Relaxed structures from a DFT study of one W atom on free-standing monolayer 1H-WS2 with two neighbouring S vacancies in the upper face

They can include metastable forms and reference structures, such as a clean host or a free molecule. Learned potentials proposed many of the starting structures, and made any amorphous part.

A slab (S52W28), relaxed in r2SCAN+rVV10:
80
Lattice="14.2655 8.2362 0 -14.2655 8.2362 0 0 0 17" pbc="T T F"
S 0.864 15.055 6.745
S -0.804 1.486 6.771
S 11.764 6.805 6.849
S 2.324 1.432 7.011
S -2.405 4.186 6.967
S 0.814 4.151 7.017
S -10.208 6.813 6.954
S 10.287 9.633 6.981
S 2.39 12.35 7.044
S -0.773 12.352 7.008
S -5.546 4.125 7.059
S 3.959 4.099 7.134
S 7.11 4.133 7.125
S -7.109 6.875 7.073
S -3.966 6.903 7.07
S -0.783 6.919 7.056
S 2.393 6.858 7.118
S 5.545 6.854 7.139
S 8.707 6.88 7.087
S -8.746 9.643 7.092
S -5.567 9.634 7.103
S -2.377 9.64 7.079
S 0.811 9.62 7.082
S 3.971 9.599 7.112
S 7.136 9.594 7.094
S 5.585 12.322 7.061
S -3.996 12.351 7.061
W 13.514 7.808 8.163
W -2.3 2.337 8.441
W -11.905 7.726 8.412
W 0.598 2.312 8.515
W 10.385 7.823 8.549
W -2.341 13.292 8.541
W 0.786 13.4 8.533
W -7.12 5.035 8.629
W -3.952 5.048 8.605
W -0.8 5.048 8.568
W -8.725 7.785 8.606
W -2.374 7.805 8.634
W -10.368 10.478 8.648
W -3.961 10.549 8.648
W 8.75 10.53 8.614
W -0.773 10.562 8.622
W 2.378 10.552 8.643
W 3.985 13.271 8.58
W 2.35 5.008 8.665
W 5.534 5.026 8.704
W 8.731 5.053 8.654
W -5.544 7.793 8.65
W 0.794 7.794 8.651
W 3.962 7.78 8.692
W 7.152 7.785 8.677
W -7.154 10.533 8.676
W 5.566 10.524 8.659
S -2.081 15.205 10.022
S -2.327 4.062 10.114
S -10.376 6.869 10.089
S 10.473 9.643 10.096
S -0.751 12.469 10.133
S 2.343 12.467 10.139
W 0.538 15.769 10.149
S 2.02 1.225 10.179
S 0.684 4.048 10.163
S -5.518 4.121 10.182
S 3.909 4.061 10.236
S 7.149 4.129 10.242
S 2.353 6.848 10.232
S -7.149 6.869 10.191
S -3.947 6.863 10.195
S -0.801 6.853 10.18
S 8.827 6.913 10.18
S -8.771 9.58 10.211
S -5.544 9.623 10.22
S -2.357 9.646 10.197
S 0.792 9.644 10.205
S 3.959 9.642 10.228
S 7.183 9.627 10.218
S -3.902 12.411 10.174
S 5.548 12.376 10.188
S 5.559 6.871 10.255

A slab (S52W28), relaxed in r2SCAN+rVV10:
80
Lattice="14.2655 8.2362 0 -14.2655 8.2362 0 0 0 17" pbc="T T F"
S 0.433 14.84 6.579
S 2.403 1.776 6.917
S -10.042 6.718 6.94
S -0.813 1.365 7.026
S 11.8 6.839 7.044
S -0.846 12.256 7.114
S -5.54 4.112 7.249
S -2.392 4.112 7.186
S 0.781 4.142 7.188
S -7.082 6.863 7.243
S -0.791 6.875 7.238
S 8.709 6.875 7.245
S -8.685 9.645 7.223
S -2.391 9.584 7.244
S 0.797 9.585 7.234
S 10.309 9.635 7.183
S -3.99 12.338 7.215
S 2.375 12.31 7.16
S 5.573 12.316 7.239
S 7.139 4.138 7.265
S 4.006 4.19 7.253
S -3.954 6.856 7.258
S 2.39 6.87 7.259
S 5.563 6.884 7.284
W -12.034 7.793 7.316
S -5.539 9.608 7.259
S 3.979 9.594 7.259
S 7.151 9.609 7.268
W -0.746 15.948 8.456
W 0.722 13.309 8.577
W -2.288 2.249 8.674
W 0.731 2.219 8.652
W -8.719 7.795 8.748
W 10.369 7.801 8.733
W -2.342 13.295 8.689
W 3.944 13.297 8.729
W 3.965 2.314 8.753
W -7.129 5.03 8.803
W -3.947 5.011 8.805
W -0.798 5.01 8.759
W 2.368 5.024 8.797
W 8.741 5.048 8.809
W 5.564 5.056 8.84
W -5.532 7.776 8.823
W -2.372 7.769 8.818
W 0.795 7.773 8.812
W 3.964 7.783 8.84
W 7.16 7.792 8.837
W -7.126 10.532 8.813
W -3.951 10.531 8.809
W -0.792 10.522 8.775
W 2.371 10.531 8.783
W 5.557 10.52 8.824
W 8.757 10.525 8.808
W -12.391 7.595 9.52
S 2.289 12.464 10.242
S -2.152 15.194 10.193
S -2.316 4.018 10.312
S 0.73 4.001 10.282
S -7.16 6.878 10.348
S -8.755 9.599 10.325
S 10.454 9.6 10.305
S -3.89 12.403 10.332
S 5.504 12.379 10.337
S -0.744 12.454 10.252
S 2.256 1.476 10.421
S -5.535 4.113 10.374
S 3.953 4.105 10.36
S -10.295 6.835 10.395
S -3.947 6.839 10.382
S -0.786 6.824 10.361
S 2.363 6.841 10.384
S 5.566 6.882 10.406
S 8.809 6.892 10.353
S -5.538 9.619 10.381
S -2.36 9.623 10.368
S 0.792 9.628 10.358
S 3.946 9.639 10.384
S 7.171 9.626 10.39
S -7.104 12.362 10.386

A slab (S52W28, net moment 2 μB), relaxed in r2SCAN+rVV10:
80
Lattice="14.2655 8.2362 0 -14.2655 8.2362 0 0 0 17" pbc="T T F"
W -13.598 8.619 6.038
S -0.851 1.406 7.555
S 2.413 1.394 7.638
S 0.791 15.033 7.556
S -2.421 4.133 7.746
S 0.8 4.133 7.716
S -10.287 6.863 7.716
S 11.903 6.872 7.664
S 10.282 9.64 7.749
S -0.777 12.321 7.749
S 2.369 12.309 7.746
S -5.563 4.126 7.815
S 3.981 4.118 7.821
S 7.142 4.124 7.844
S -7.134 6.875 7.82
S -3.976 6.878 7.826
S -0.801 6.876 7.8
S 2.386 6.857 7.82
S 5.558 6.859 7.844
S 8.728 6.871 7.813
S -8.709 9.626 7.821
S -5.547 9.62 7.844
S -2.381 9.61 7.825
S 0.791 9.592 7.815
S 3.968 9.591 7.826
S 7.132 9.606 7.825
S 5.553 12.341 7.8
S -3.952 12.36 7.813
W 13.528 7.811 9.105
W 0.742 2.208 9.16
W -2.336 2.267 9.24
W -11.983 7.777 9.16
W 0.795 13.316 9.24
W -0.804 4.997 9.308
W 10.378 7.809 9.31
W -2.314 13.319 9.31
W 3.925 13.278 9.308
W 3.932 2.271 9.363
W -7.147 5.04 9.375
W -3.968 5.029 9.367
W 2.365 5.001 9.352
W 5.55 5.028 9.403
W 8.747 5.051 9.386
W -8.753 7.784 9.352
W -5.557 7.784 9.398
W -2.378 7.777 9.384
W 0.79 7.763 9.375
W 3.962 7.769 9.398
W 7.155 7.784 9.394
W -7.136 10.529 9.403
W -3.947 10.541 9.394
W -0.783 10.534 9.369
W 2.371 10.522 9.367
W 5.546 10.525 9.384
W 8.731 10.528 9.369
S 2.177 1.258 10.812
S 0.734 3.962 10.822
S -10.468 6.892 10.821
S 12.117 6.996 10.813
S -2.338 4.035 10.868
S -5.549 4.118 10.936
S 3.926 4.084 10.939
S -0.792 6.808 10.915
S 2.359 6.822 10.939
S -7.179 6.87 10.939
S -3.96 6.85 10.949
S 8.805 6.9 10.921
S -8.766 9.595 10.939
S -2.359 9.621 10.948
S 0.792 9.608 10.935
S 3.952 9.619 10.949
S 7.153 9.62 10.948
S 10.42 9.614 10.874
S -3.888 12.412 10.921
S 2.325 12.43 10.867
S 5.499 12.383 10.915
S -0.729 12.454 10.873
S 7.153 4.13 10.96
S 5.561 6.865 10.962
S -5.541 9.62 10.962

A slab (S52W28), relaxed in r2SCAN+rVV10:
80
Lattice="14.2655 8.2362 0 -14.2655 8.2362 0 0 0 17" pbc="T T F"
W 13.297 7.677 6.388
S -2.823 14.839 6.901
S -0.771 1.654 7.043
S 1.046 14.975 7.042
S 2.434 1.404 7.333
S -2.409 4.211 7.328
S 0.857 4.212 7.338
S -10.188 6.87 7.337
S 10.266 9.665 7.289
S -0.76 12.291 7.289
S 2.444 12.277 7.328
S -5.548 4.151 7.424
S -0.778 6.91 7.421
S 8.628 6.854 7.393
S -2.38 9.606 7.436
S 0.822 9.589 7.425
S 7.131 9.606 7.436
S -4.014 12.278 7.394
S 5.597 12.34 7.421
S 3.987 4.111 7.488
S 5.543 6.847 7.491
S -7.102 6.885 7.468
S -3.966 6.903 7.455
S 2.413 6.877 7.468
S -8.71 9.631 7.488
S -5.563 9.61 7.491
S 3.997 9.583 7.455
S -7.149 12.343 7.487
W 13.957 8.058 8.723
W -2.316 2.321 8.765
W 0.72 2.323 8.799
W -11.893 7.696 8.799
W 10.334 7.825 8.806
W -2.32 13.27 8.806
W 0.853 13.303 8.765
W -0.782 5.034 8.92
W 3.97 13.276 8.92
W -7.117 5.041 9.008
W -3.946 5.047 8.978
W 2.384 5.035 9.014
W -8.712 7.781 9.013
W -5.534 7.786 9.049
W -2.361 7.793 9.009
W 0.809 7.785 9.009
W 3.978 7.784 9.049
W 7.148 7.787 9.015
W -10.343 10.499 9.019
W -3.946 10.53 9.015
W -0.763 10.544 8.951
W 2.4 10.529 8.978
W 5.57 10.528 9.009
W 8.752 10.536 8.951
W -5.521 13.283 8.985
W 5.553 5.027 9.063
W -7.134 10.528 9.063
S -2.028 15.299 10.094
S 2.114 1.219 10.433
S 10.473 9.597 10.397
S -0.715 12.505 10.397
S -2.313 4.024 10.454
S 0.737 4.032 10.486
S -5.51 4.105 10.547
S -0.78 6.83 10.543
S -10.405 6.856 10.485
S 8.854 6.923 10.489
S 0.802 9.645 10.548
S -3.842 12.439 10.489
S 5.527 12.379 10.542
S 2.33 12.455 10.454
S 3.929 4.083 10.602
S -7.139 6.857 10.593
S -3.926 6.85 10.582
S 2.371 6.859 10.594
S 5.579 6.877 10.612
S -8.764 9.594 10.602
S -5.52 9.626 10.612
S -2.327 9.648 10.56
S 3.971 9.645 10.582
S 7.194 9.631 10.56
S -7.084 12.381 10.603

A slab (S52W28), relaxed in r2SCAN+rVV10:
80
Lattice="14.2655 8.2362 0 -14.2655 8.2362 0 0 0 17" pbc="T T F"
S -0.861 1.375 6.745
S 0.81 4.298 6.848
S -11.778 9.605 6.771
S -2.383 4.145 7.008
S 3.998 4.162 6.981
S 11.803 6.849 6.954
S -10.279 6.87 7.017
S -8.639 9.642 6.967
S 10.299 9.643 7.045
S 0.877 15.159 7.011
S -5.541 4.139 7.083
S 7.144 4.156 7.06
S -7.083 6.87 7.056
S -3.929 6.89 7.078
S -0.773 6.937 7.061
S 2.404 6.907 7.087
S 5.539 6.91 7.095
S 8.677 6.89 7.061
S -5.506 9.635 7.07
S 7.126 9.649 7.112
S -2.34 9.656 7.103
S 0.823 9.664 7.125
S 3.962 9.659 7.139
S -3.958 12.371 7.073
S -0.743 12.404 7.092
S 2.369 12.41 7.135
S 5.542 12.386 7.118
W 0.804 2.28 8.162
W 13.443 7.862 8.412
W -10.292 10.475 8.441
W -2.255 2.271 8.533
W -0.785 5.033 8.541
W 2.382 4.982 8.549
W -11.763 7.978 8.514
W -3.933 5.04 8.622
W 5.543 5.045 8.614
W 8.719 5.064 8.629
W -8.695 7.82 8.568
W -5.52 7.805 8.634
W -2.35 7.807 8.648
W 10.299 7.801 8.58
W -7.119 10.55 8.605
W 8.748 10.553 8.644
W -2.361 13.315 8.606
W 0.791 13.392 8.648
W -7.114 5.067 8.652
W 0.809 7.799 8.654
W 3.965 7.801 8.677
W 7.13 7.806 8.66
W -3.945 10.556 8.65
W -0.768 10.581 8.676
W 2.385 10.582 8.704
W 5.555 10.566 8.692
W 3.96 13.348 8.665
S 0.742 3.851 10.022
W -0.079 1.301 10.148
S 3.913 3.997 10.096
S -2.292 4.067 10.133
S 11.936 6.967 10.089
S -8.785 9.636 10.114
S 10.425 9.625 10.14
S -5.511 4.144 10.205
S 7.126 4.134 10.182
S -0.767 6.824 10.174
S 2.372 6.787 10.18
S -7.131 6.919 10.18
S -3.935 6.87 10.197
S 5.545 6.853 10.219
S 8.743 6.895 10.189
S -10.303 7.035 10.163
S -5.55 9.638 10.195
S -2.361 9.641 10.22
S 0.8 9.632 10.242
S 7.17 9.638 10.229
S -3.943 12.408 10.191
S 5.553 12.426 10.232
S -0.784 12.457 10.211
S 2.361 12.472 10.236
S 0.85 15.526 10.179
S 3.97 9.638 10.255

A slab (S52W28), relaxed in r2SCAN+rVV10:
80
Lattice="14.2655 8.2362 0 -14.2655 8.2362 0 0 0 17" pbc="T T F"
S -11.78 9.625 6.745
S -0.863 1.382 6.771
S 0.814 4.311 6.848
S -2.373 4.176 6.982
S 4.008 4.159 7.007
S -10.178 6.862 6.953
S 11.903 6.884 7.018
S -8.674 9.656 7.044
S 10.264 9.655 6.967
S 0.748 15.173 7.011
S -5.519 4.17 7.059
S 7.166 4.152 7.082
S -7.053 6.904 7.061
S -3.915 6.924 7.095
S -0.779 6.921 7.087
S 5.554 6.904 7.078
S 8.707 6.884 7.056
S 2.397 6.951 7.061
S 7.131 9.648 7.07
S -5.501 9.663 7.112
S -2.338 9.672 7.139
S 0.801 9.677 7.125
S 3.965 9.67 7.102
S -3.917 12.399 7.118
S -0.745 12.423 7.135
S 2.367 12.418 7.092
S 5.582 12.384 7.073
W 0.821 2.294 8.162
W -2.349 2.252 8.441
W -11.818 7.875 8.412
W 3.879 2.285 8.533
W -0.757 4.995 8.549
W 2.409 5.047 8.541
W 13.388 7.991 8.515
W -7.095 5.078 8.629
W -3.919 5.059 8.614
W 5.557 5.053 8.622
W -8.675 7.814 8.58
W 3.975 7.82 8.647
W 7.145 7.819 8.634
W 10.32 7.834 8.568
W -7.123 10.566 8.643
W 5.57 10.57 8.65
W 8.743 10.564 8.605
W 3.986 13.329 8.606
W 0.833 13.405 8.648
W 8.739 5.08 8.652
W -5.505 7.819 8.66
W -2.341 7.815 8.677
W 0.815 7.813 8.654
W -3.931 10.58 8.692
W -0.76 10.596 8.704
W 2.392 10.595 8.676
W -2.336 13.362 8.666
S 0.883 3.865 10.022
W 1.703 1.314 10.148
S -2.289 4.01 10.096
S 3.917 4.081 10.133
S -10.312 6.98 10.089
S -8.8 9.639 10.139
S 10.41 9.649 10.114
S -5.502 4.147 10.182
S 7.135 4.157 10.205
S -0.747 6.801 10.18
S 2.392 6.838 10.174
S -7.118 6.909 10.189
S -3.92 6.867 10.218
S 5.559 6.883 10.197
S 8.756 6.933 10.18
S 11.927 7.048 10.163
S 0.824 9.646 10.242
S -5.545 9.652 10.229
S 3.985 9.655 10.22
S 7.174 9.652 10.195
S -3.928 12.439 10.232
S 5.568 12.421 10.191
S -0.736 12.485 10.236
S 2.409 12.471 10.211
S 0.774 15.54 10.179
S -2.345 9.651 10.255

A slab (S52W28, net moment 2 μB), relaxed in r2SCAN+rVV10:
80
Lattice="14.2655 8.2362 0 -14.2655 8.2362 0 0 0 17" pbc="T T F"
S -0.84 1.386 6.745
S 0.831 4.306 6.848
S -11.755 9.616 6.77
S -2.363 4.156 7.007
S 4.019 4.173 6.982
S -10.257 6.881 7.017
S 11.824 6.86 6.954
S -8.618 9.653 6.967
S 10.319 9.654 7.044
S 0.899 15.17 7.011
S -5.521 4.15 7.082
S 7.165 4.167 7.06
S -7.062 6.882 7.056
S -3.908 6.901 7.079
S -0.751 6.947 7.062
S 2.424 6.918 7.087
S 5.56 6.921 7.094
S 8.698 6.901 7.061
S -5.485 9.646 7.071
S -2.319 9.667 7.104
S 0.844 9.674 7.125
S 3.983 9.669 7.139
S 7.146 9.66 7.112
S -3.936 12.382 7.074
S -0.722 12.415 7.093
S 2.39 12.42 7.135
S 5.562 12.396 7.118
W 0.825 2.289 8.162
W 13.464 7.873 8.412
W -10.272 10.486 8.442
W -2.235 2.282 8.533
W -0.764 5.043 8.541
W 2.402 4.992 8.549
W -11.741 7.989 8.514
W -3.912 5.051 8.622
W 5.564 5.056 8.614
W 8.74 5.075 8.629
W -8.674 7.831 8.569
W -5.499 7.816 8.634
W -2.329 7.817 8.648
W 10.32 7.812 8.58
W -7.098 10.561 8.606
W 8.768 10.564 8.643
W -2.34 13.327 8.607
W 0.813 13.403 8.649
W -7.093 5.078 8.651
W 0.83 7.81 8.655
W 3.986 7.812 8.677
W 7.151 7.817 8.659
W -3.924 10.567 8.651
W -0.747 10.592 8.677
W 2.406 10.593 8.704
W 5.576 10.577 8.692
W 3.982 13.359 8.666
S 0.762 3.859 10.022
W -0.059 1.313 10.149
S 3.934 4.008 10.096
S -2.272 4.078 10.133
S 11.958 6.979 10.089
S -8.765 9.647 10.114
S 10.445 9.637 10.139
S 7.147 4.145 10.183
S -5.49 4.155 10.205
S -0.746 6.834 10.174
S 2.393 6.797 10.18
S -7.11 6.93 10.18
S -3.914 6.88 10.197
S 5.565 6.864 10.218
S 8.764 6.907 10.189
S -10.281 7.045 10.163
S -5.529 9.649 10.196
S 0.821 9.642 10.243
S 7.19 9.649 10.228
S -2.34 9.652 10.221
S -3.922 12.419 10.192
S 5.574 12.436 10.232
S -0.763 12.469 10.212
S 2.382 12.482 10.236
S 0.873 15.539 10.18
S 3.991 9.648 10.255

A slab (S52W28), relaxed in r2SCAN+rVV10:
80
Lattice="14.2655 8.2362 0 -14.2655 8.2362 0 0 0 17" pbc="T T F"
S -0.846 1.388 6.745
S 0.825 4.31 6.848
S -11.763 9.617 6.771
S -2.368 4.158 7.008
S 4.013 4.174 6.982
S -10.264 6.883 7.017
S 11.817 6.861 6.954
S -8.624 9.654 6.967
S 10.314 9.655 7.045
S 0.891 15.171 7.011
S -5.527 4.151 7.083
S 7.159 4.168 7.06
S -7.068 6.882 7.056
S -3.915 6.902 7.078
S -0.758 6.949 7.061
S 2.418 6.92 7.087
S 5.554 6.923 7.095
S 8.692 6.902 7.061
S -5.491 9.647 7.07
S -2.326 9.668 7.103
S 0.838 9.676 7.125
S 3.977 9.671 7.139
S 7.141 9.661 7.112
S -3.943 12.383 7.073
S -0.728 12.416 7.092
S 2.384 12.422 7.135
S 5.556 12.398 7.118
W 0.819 2.293 8.162
W 13.457 7.874 8.412
W -10.277 10.487 8.441
W -2.24 2.284 8.533
W -0.77 5.045 8.541
W 2.396 4.994 8.549
W -11.748 7.99 8.514
W -3.918 5.052 8.622
W 5.558 5.057 8.614
W 8.734 5.076 8.629
W -8.68 7.832 8.568
W -5.506 7.817 8.634
W -2.336 7.819 8.648
W 10.314 7.813 8.58
W -7.104 10.562 8.605
W 8.763 10.565 8.644
W -2.347 13.327 8.606
W 0.806 13.404 8.648
W -7.1 5.079 8.652
W 0.824 7.812 8.654
W 3.98 7.814 8.677
W 7.145 7.818 8.66
W -3.931 10.568 8.65
W -0.753 10.593 8.676
W 2.4 10.594 8.704
W 5.57 10.578 8.692
W 3.975 13.361 8.665
S 0.756 3.863 10.022
W -0.064 1.313 10.148
S 3.928 4.009 10.096
S -2.278 4.08 10.133
S 11.951 6.979 10.089
S -8.771 9.648 10.114
S 10.439 9.638 10.14
S 7.141 4.146 10.182
S -5.496 4.156 10.205
S -0.753 6.837 10.174
S 2.387 6.799 10.18
S -7.117 6.931 10.18
S -3.92 6.882 10.197
S 5.559 6.865 10.219
S 8.758 6.908 10.189
S -10.288 7.047 10.163
S 0.815 9.644 10.242
S -5.535 9.65 10.195
S -2.346 9.653 10.22
S 7.184 9.651 10.229
S -3.929 12.42 10.191
S 5.567 12.438 10.232
S -0.769 12.47 10.211
S 2.376 12.484 10.236
S 0.865 15.538 10.179
S 3.984 9.65 10.255

A slab (S52W28, net moment 2 μB), relaxed in r2SCAN+rVV10:
80
Lattice="14.2655 8.2362 0 -14.2655 8.2362 0 0 0 17" pbc="T T F"
S 0.631 4.743 6.683
S -11.421 9.144 6.655
S 0.794 15.033 6.949
S 3.795 4.008 6.998
S 11.918 6.892 7.037
S -0.63 1.456 7.081
S -2.433 4.149 7.103
S -10.224 6.721 7.126
S 5.523 6.853 7.136
S 8.736 6.875 7.146
S 2.367 7.039 7.1
S -8.577 9.519 7.101
S 10.317 9.633 7.103
S -7.151 12.336 7.135
S 2.368 12.322 7.136
S -0.783 12.354 7.132
W 1.537 2.71 7.191
S -5.553 4.107 7.189
S -7.091 6.821 7.191
S -3.978 6.891 7.21
S -0.88 7.008 7.189
S -5.52 9.604 7.208
S 3.967 9.634 7.192
S 7.137 9.598 7.173
S -2.392 9.654 7.213
S 0.768 9.666 7.187
S 5.58 12.311 7.19
S -3.963 12.364 7.164
W 2.213 5.152 8.522
W -11.94 7.689 8.538
W -10.297 10.3 8.522
W -0.682 15.978 8.521
W -2.318 2.324 8.622
W 5.462 4.979 8.636
W -0.834 5.069 8.639
W 0.798 13.344 8.627
W -3.968 5.034 8.742
W 8.709 5.044 8.703
W -8.697 7.736 8.713
W 0.778 7.84 8.73
W 3.951 7.783 8.721
W 7.132 7.758 8.708
W 10.386 7.817 8.663
W -7.14 10.516 8.725
W 8.743 10.503 8.724
W 3.957 13.216 8.718
W -2.339 13.327 8.677
W -7.124 5.009 8.765
W -5.554 7.774 8.779
W -2.415 7.835 8.785
W 2.362 10.541 8.751
W 5.564 10.504 8.758
W -3.962 10.565 8.767
W -0.794 10.574 8.761
W 0.467 2.018 9.163
S 3.782 3.998 10.045
S -2.327 4.079 10.234
S 0.717 4.147 10.247
S 7.053 4.14 10.237
S -10.409 6.836 10.202
S 5.521 6.778 10.237
S 8.774 6.886 10.239
S 10.437 9.615 10.234
S -2.174 15.215 10.187
S -5.53 4.08 10.311
S -7.154 6.843 10.328
S 2.349 6.839 10.257
S -3.971 6.851 10.341
S -0.809 6.861 10.273
S -11.916 9.39 10.264
S -8.766 9.582 10.254
S -5.565 9.638 10.319
S 0.781 9.641 10.326
S 3.958 9.598 10.308
S 7.164 9.563 10.297
S -2.382 9.673 10.345
S 5.538 12.335 10.318
S -3.944 12.438 10.277
S 2.317 12.43 10.27
S -0.753 12.489 10.256

A slab (S52W28, net moment 2 μB), relaxed in r2SCAN+rVV10:
80
Lattice="14.2655 8.2362 0 -14.2655 8.2362 0 0 0 17" pbc="T T F"
S 0.779 14.685 5.785
W 0.747 15.819 7.605
S -0.759 1.303 7.786
S -11.942 9.518 7.923
S -2.395 4.079 7.991
S 0.803 4.096 7.971
S -0.796 6.882 8.022
S 2.38 6.862 8.044
S 10.296 9.606 8.029
S 0.79 9.65 8.04
S -0.749 12.47 8.025
S 2.332 12.454 8.021
S -5.552 4.118 8.064
S 3.963 4.075 8.067
S -10.268 6.879 8.064
S -7.127 6.873 8.091
S -3.962 6.874 8.062
S 5.541 6.86 8.079
S 8.714 6.864 8.084
S 11.895 6.891 8.052
S -8.717 9.599 8.097
S -5.55 9.619 8.096
S 3.951 9.635 8.06
S 7.135 9.606 8.076
S -2.368 9.655 8.062
S -7.134 12.351 8.095
S -3.96 12.373 8.084
S 5.559 12.356 8.065
W -2.292 2.208 9.509
W 0.705 2.206 9.461
W -0.792 4.995 9.537
W 0.798 13.545 9.506
W -7.125 5.033 9.639
W -3.945 5.016 9.602
W 2.357 4.997 9.586
W 5.529 5.021 9.64
W -11.888 7.726 9.61
W -5.534 7.778 9.648
W -2.363 7.795 9.607
W 0.789 7.79 9.591
W 3.945 7.789 9.621
W 7.129 7.78 9.643
W 10.319 7.798 9.632
W 13.402 7.882 9.584
W -10.356 10.465 9.624
W -3.951 10.545 9.643
W 5.545 10.531 9.628
W 8.738 10.527 9.625
W -0.767 10.596 9.603
W 2.354 10.584 9.598
W -2.345 13.313 9.619
W 3.953 13.29 9.602
W 8.721 5.044 9.654
W -8.713 7.781 9.665
W -7.143 10.525 9.661
S 2.173 1.29 11.132
S -2.313 4.017 11.101
S 0.73 3.998 11.081
S -0.782 6.826 11.133
S 10.42 9.631 11.149
S -0.693 12.509 11.125
S 2.293 12.495 11.113
S -5.519 4.118 11.188
S 3.914 4.073 11.173
S 7.12 4.127 11.214
S -10.33 6.824 11.212
S -3.921 6.848 11.18
S 2.348 6.841 11.157
S -7.117 6.856 11.215
S 5.52 6.867 11.194
S 8.731 6.884 11.206
S 11.962 6.911 11.196
S -8.766 9.614 11.215
S -5.534 9.614 11.212
S -2.335 9.643 11.174
S 0.792 9.641 11.156
S 3.927 9.644 11.174
S 7.143 9.619 11.194
S -3.927 12.383 11.199
S 5.53 12.36 11.183

A slab (S52W28, net moment 2 μB), relaxed in r2SCAN+rVV10:
80
Lattice="14.2655 8.2362 0 -14.2655 8.2362 0 0 0 17" pbc="T T F"
S -1.491 1.235 6.472
S -11.26 9.446 6.847
S 0.804 15.261 6.836
W 0.732 1.349 7.029
S 11.694 6.765 7.026
S -2.43 4.144 7.224
S -10.145 6.801 7.168
S 10.106 9.634 7.21
S -0.776 12.387 7.159
S 2.373 12.372 7.162
S -5.568 4.128 7.315
S 3.997 4.111 7.33
S -0.793 6.83 7.301
S 2.371 6.807 7.325
S 5.53 6.848 7.345
S 8.633 6.84 7.289
S -7.076 6.869 7.328
S -3.962 6.882 7.325
S -8.559 9.631 7.348
S -2.374 9.623 7.295
S 0.788 9.594 7.258
S 3.954 9.595 7.291
S 7.088 9.594 7.323
S -4 12.335 7.289
S 5.593 12.325 7.277
S 0.791 3.815 7.448
S -5.516 9.614 7.366
S -7.129 12.347 7.368
W 13.301 7.888 8.272
W -11.827 7.764 8.512
W -2.41 2.212 8.618
W 0.808 13.484 8.591
W 10.292 7.789 8.742
W -2.348 13.332 8.732
W 0.784 7.77 8.849
W -10.234 10.499 8.834
W -0.764 10.586 8.795
W 2.352 10.566 8.794
W 3.962 13.274 8.757
W -7.133 5.035 8.88
W -3.966 5.026 8.859
W -0.82 4.972 8.851
W 2.392 4.97 8.896
W 5.544 5.027 8.92
W 8.731 5.049 8.889
W -8.69 7.769 8.855
W -5.519 7.78 8.919
W -2.36 7.79 8.866
W 3.938 7.78 8.881
W 7.114 7.778 8.897
W -7.075 10.529 8.949
W -3.924 10.548 8.89
W 5.522 10.525 8.87
W 8.676 10.531 8.871
W 0.572 2.205 9.19
S 12.113 7.047 10.168
S -0.679 12.566 10.248
S -2.369 3.965 10.331
S -10.432 6.864 10.286
S -11.928 9.4 10.32
S 10.4 9.589 10.315
S 2.274 12.518 10.255
S -5.544 4.119 10.443
S -3.915 6.847 10.45
S -0.796 6.839 10.407
S 2.354 6.854 10.429
S 8.783 6.905 10.414
S -2.301 9.661 10.412
S 0.789 9.66 10.372
S 3.899 9.654 10.411
S -3.86 12.435 10.398
S 5.49 12.379 10.401
S 3.954 4.057 10.459
S 7.163 4.148 10.489
S 0.742 4.19 10.528
S -7.143 6.857 10.456
S 5.521 6.878 10.465
S -8.712 9.579 10.454
S -5.477 9.617 10.492
S 7.11 9.617 10.453

A slab (S52W28, net moment 2 μB), relaxed in r2SCAN+rVV10:
80
Lattice="14.2655 8.2362 0 -14.2655 8.2362 0 0 0 17" pbc="T T F"
S 1.127 15.249 5.796
W 0.146 14.76 7.638
S -0.828 1.421 7.839
S -11.932 9.537 7.937
S -0.738 12.434 7.939
S -2.283 15.115 7.906
S -5.548 4.131 8.04
S -2.399 4.14 7.975
S 0.812 4.128 7.954
S 3.962 4.083 8.046
S -10.391 6.852 7.988
S -7.161 6.876 8.042
S -3.972 6.885 8.04
S -0.783 6.886 8.021
S 2.399 6.858 8.049
S 8.756 6.882 8.045
S -8.746 9.606 8.045
S -2.349 9.638 8.043
S 10.317 9.65 7.994
S 2.401 12.304 8.038
S 5.561 12.345 8.046
S -3.932 12.377 8.041
S 5.566 6.848 8.066
S -5.547 9.626 8.054
S 0.826 9.609 8.056
S 3.985 9.592 8.071
S 7.148 9.608 8.054
S -7.122 12.355 8.058
W 0.715 2.24 9.435
W -12.129 7.676 9.434
W -2.306 2.303 9.498
W -0.789 5.013 9.539
W 13.503 7.979 9.502
W -7.133 5.044 9.603
W -3.953 5.04 9.59
W 2.369 5.003 9.584
W 5.547 5.01 9.619
W -8.786 7.776 9.586
W -5.561 7.789 9.607
W -2.368 7.791 9.593
W 0.804 7.771 9.602
W 3.98 7.76 9.628
W 7.166 7.779 9.616
W 10.397 7.825 9.563
W -10.374 10.469 9.584
W -7.147 10.521 9.613
W -3.937 10.55 9.602
W 2.403 10.507 9.64
W 5.569 10.52 9.625
W 8.747 10.535 9.598
W -0.746 10.562 9.599
W 0.878 13.245 9.602
W -5.51 13.288 9.604
W -2.296 13.324 9.561
W 3.948 13.273 9.581
S 0.742 4.004 11.078
S -2.323 4.074 11.112
S -0.79 6.83 11.137
S -10.496 6.89 11.078
S 8.808 6.901 11.147
S 12.06 6.974 11.104
S -12.134 9.448 11.052
S 10.42 9.63 11.114
S -3.891 12.406 11.143
S -5.531 4.13 11.161
S 3.924 4.061 11.157
S 2.371 6.825 11.168
S 5.575 6.843 11.182
S -7.18 6.879 11.157
S -3.956 6.872 11.158
S -8.781 9.589 11.154
S -5.539 9.624 11.166
S -2.339 9.633 11.153
S 0.79 9.604 11.177
S 3.993 9.591 11.196
S 7.175 9.611 11.178
S -7.111 12.355 11.171
S -0.737 12.431 11.152
S 2.442 12.376 11.204
S 5.546 12.377 11.162
